Relaxed surfaces of LiHoS2 (R-3m)

Miller indices refer to the conventional cell with roughly a = 3.9 Å, c = 18.4 Å. A slab's termination, or an adsorbate's site, needn't be the most stable one. Unless it was free, the lattice is the bulk crystal's, which may come from another functional.

A (0001) slab (6 Ho, 6 Li and 12 S atoms), relaxed in r2SCAN:
24
Lattice="3.8823 0 0 0 6.7243 0 0 0 33.8236" pbc="T T F"
Li 0 0.059 8.282
S 1.941 5.662 9.165
S 0 2.196 9.266
Ho 0 4.451 10.695
Ho 1.941 1.142 10.809
S 1.941 3.405 12.268
S 0 6.678 12.294
Li 1.941 5.597 13.799
Li 0 2.246 13.865
S 1.941 1.123 15.377
S 0 4.481 15.383
Ho 0 0 16.912
Ho 1.941 3.362 16.912
S 0 2.243 18.44
S 1.941 5.601 18.446
Li 1.941 1.128 20.025
Li 0 4.478 19.958
S 0 0.046 21.53
S 1.941 3.319 21.556
Ho 1.941 5.582 23.015
Ho 0 2.274 23.129
S 0 4.528 24.558
S 1.941 1.062 24.659
Li 0 6.666 25.541

A (0001) slab (3 Ho, 3 Li and 6 S atoms), relaxed in r2SCAN with the first 6 atoms held:
12
Lattice="3.8823 0 0 -1.9411 3.3621 0 0 0 32.2743" pbc="T T F"
Li 0 0 12.282
S 0 2.241 13.831
Ho 1.941 1.121 15.363
S 0 0 16.894
Li 0 2.241 18.443
S 1.941 1.121 19.992
S 0 0 7.864
Ho 0 2.241 9.252
S 1.941 1.121 10.886
Ho 0 0 21.456
S 0 2.241 23.185
Li 1.941 1.121 23.945

A (10-17) slab (14 Ho, 14 Li and 28 S atoms), relaxed in r2SCAN:
56
Lattice="7.7645 0 0 -1.9411 9.9752 0 0 0 29.8764" pbc="T T F"
Li 5.822 9.473 8.039
S -0.054 8.009 8.191
S 3.938 8.006 8.195
Ho 1.938 6.274 8.841
Ho 5.828 6.205 8.93
S 0.028 4.453 9.189
S 3.856 4.464 9.188
Li 1.986 2.919 9.894
Li 5.741 2.864 9.899
S -0.003 0.814 10.17
S 3.887 0.858 10.283
Ho 0.028 8.999 10.714
Ho 3.857 8.992 10.718
S 1.938 7.142 11.3
S 5.828 7.159 11.352
Li 0.017 5.237 11.74
Li 3.867 5.259 11.769
S 1.937 3.454 12.365
S 5.827 3.454 12.352
Ho 0 1.613 12.837
Ho 3.882 1.607 12.864
S -0.009 9.763 13.338
S 3.892 9.762 13.345
Li 1.93 7.929 13.929
Li 5.835 7.936 13.892
S 3.875 6.093 14.423
S 0.007 6.106 14.46
Ho 1.941 4.261 14.947
Ho 5.823 4.273 14.93
S -0.007 2.428 15.417
S 3.889 2.441 15.453
Li 5.835 0.605 15.948
Li 1.93 0.598 15.985
S 1.932 8.748 16.532
S 5.832 8.746 16.538
Ho 0 6.921 17.04
Ho 3.882 6.927 17.012
S 1.938 5.08 17.524
S 5.827 5.08 17.512
Li -0.017 3.297 18.137
Li 3.898 3.275 18.108
S 1.936 1.375 18.525
S 5.826 1.392 18.576
Ho 1.966 9.518 19.158
Ho 5.795 9.51 19.163
S 3.877 7.676 19.593
S 0.003 7.72 19.706
Li 5.779 5.615 19.982
Li 2.023 5.67 19.977
S -0.028 4.081 20.687
S 3.909 4.07 20.689
Ho 1.936 2.329 20.947
Ho 5.826 2.26 21.035
S 0.054 0.525 21.686
S 3.827 0.528 21.681
Li 0.002 9.037 21.838

A (10-14) slab (6 Ho, 6 Li and 12 S atoms), relaxed in r2SCAN:
24
Lattice="3.8823 0 0 0 7.6195 0 0 0 28.9439" pbc="T T F"
S 0 3.622 7.617
S 0 7.339 7.663
Li 1.941 1.867 7.839
Ho 1.941 5.43 7.803
Li 0 3.65 10.266
S 1.941 1.763 10.396
S 1.941 5.576 10.411
Ho 0 7.495 10.359
Ho 1.941 1.839 13.117
S 0 3.733 13.124
Li 1.941 5.643 13.146
S 0 7.556 13.087
S 1.941 1.908 15.82
Ho 0 3.802 15.827
Li 0 7.617 15.798
S 1.941 5.705 15.857
S 0 0.065 18.533
S 0 3.878 18.548
Ho 1.941 5.765 18.585
Li 1.941 1.992 18.678
Ho 0 0.212 21.141
Li 0 3.775 21.105
S 1.941 2.019 21.327
S 1.941 5.922 21.28

A (1 0 -1 10) slab (7 Ho, 7 Li and 14 S atoms), relaxed in r2SCAN:
28
Lattice="3.8823 0 0 0 12.7891 0 0 0 26.6624" pbc="T T F"
S 0 2.014 7.693
Ho 1.941 0.445 8.598
Li 0 6.659 8.972
S 1.941 5.259 9.232
S 0 11.487 9.267
Ho 0 3.409 9.911
Li 1.941 10.185 10.199
S 1.941 1.757 10.885
S 0 8.1 10.901
Li 0 12.751 11.559
Ho 1.941 6.335 11.745
S 0 4.62 12.438
S 1.941 11.064 12.547
Li 1.941 2.946 13.331
Ho 0 9.341 13.331
S 1.941 7.618 14.116
S 0 1.273 14.225
Ho 1.941 12.346 14.917
Li 0 5.931 15.103
S 1.941 4.135 15.778
S 0 10.582 15.761
Li 1.941 8.496 16.463
Ho 0 2.484 16.752
S 1.941 0.634 17.43
S 0 7.194 17.396
Li 0 12.022 17.69
Ho 1.941 5.447 18.064
S 0 3.879 18.97
